Relaxed crystal structures

MgPt2Al (P4/mmm), relaxed in r2SCAN:
{"group": "P4/mmm", "cell": {"a": 2.907, "c": 7.086}, "sites": [["Mg", "1a", 0, 0, 0], ["Pt", "2h", 0.5, 0.5, 0.2746], ["Al", "1b", 0, 0, 0.5]]}

LiMgCd2 (Fm-3m), relaxed in r2SCAN:
{"group": "Fm-3m", "cell": {"a": 6.796}, "sites": [["Li", "4a", 0, 0, 0], ["Mg", "4b", 0.5, 0.5, 0.5], ["Cd", "8c", 0.25, 0.25, 0.25]]}

LiMgIn2 (I4/mmm), relaxed in PBEsol:
{"group": "I4/mmm", "cell": {"a": 4.408, "c": 8.651}, "sites": [["Li", "2a", 0, 0, 0], ["Mg", "2b", 0, 0, 0.5], ["In", "4d", 0, 0.5, 0.25]]}

LiMgIn2 (I4/mmm), relaxed in r2SCAN:
{"group": "I4/mmm", "cell": {"a": 4.431, "c": 8.717}, "sites": [["Li", "2a", 0, 0, 0], ["Mg", "2b", 0, 0, 0.5], ["In", "4d", 0, 0.5, 0.25]]}

Na2MgPb (P63/mmc), relaxed in PBEsol:
{"group": "P6_3/mmc", "cell": {"a": 5.094, "c": 10.086}, "sites": [["Mg", "2b", 0, 0, 0.25], ["Pb", "2c", "1/3", "2/3", 0.25], ["Na", "4f", "1/3", "2/3", 0.5795]]}

LiMgIn2 (F-43m), relaxed in PBEsol:
{"group": "F-43m", "cell": {"a": 7.055}, "sites": [["In", "4a", 0, 0, 0], ["In", "4c", 0.25, 0.25, 0.25], ["Li", "4b", 0.5, 0.5, 0.5], ["Mg", "4d", 0.75, 0.75, 0.75]]}

MgAuAl2 (Cmcm), relaxed in PBEsol:
{"group": "Cmcm", "cell": {"a": 4.076, "b": 9.4, "c": 7.457}, "sites": [["Mg", "4c", 0, 0.0688, 0.25], ["Au", "4c", 0, 0.782, 0.25], ["Al", "8f", 0, 0.3608, 0.0506]]}

LiMgIn2 (I-4m2), relaxed in r2SCAN:
{"group": "I-4m2", "cell": {"a": 4.407, "c": 8.964}, "sites": [["Li", "2a", 0, 0, 0], ["In", "2b", 0, 0, 0.5], ["Mg", "2c", 0, 0.5, 0.25], ["In", "2d", 0, 0.5, 0.75]]}

LiMgTl2 (Fm-3m), relaxed in PBEsol:
{"group": "Fm-3m", "cell": {"a": 7.087}, "sites": [["Li", "4a", 0, 0, 0], ["Mg", "4b", 0.5, 0.5, 0.5], ["Tl", "8c", 0.25, 0.25, 0.25]]}

LiMgIn2 (P4/mmm), relaxed in r2SCAN:
{"group": "P4/mmm", "cell": {"a": 3.135, "c": 8.72}, "sites": [["Mg", "1a", 0, 0, 0], ["In", "2h", 0.5, 0.5, 0.2586], ["Li", "1b", 0, 0, 0.5]]}

LiMgIn2 (Pmm2), relaxed in r2SCAN:
{"group": "Pmm2", "cell": {"a": 4.928, "b": 3.359, "c": 5.164}, "sites": [["Li", "1a", 0, 0, 0.333], ["In", "1b", 0, 0.5, 0.8303], ["Mg", "1c", 0.5, 0, 0.7009], ["In", "1d", 0.5, 0.5, 0.2106]]}
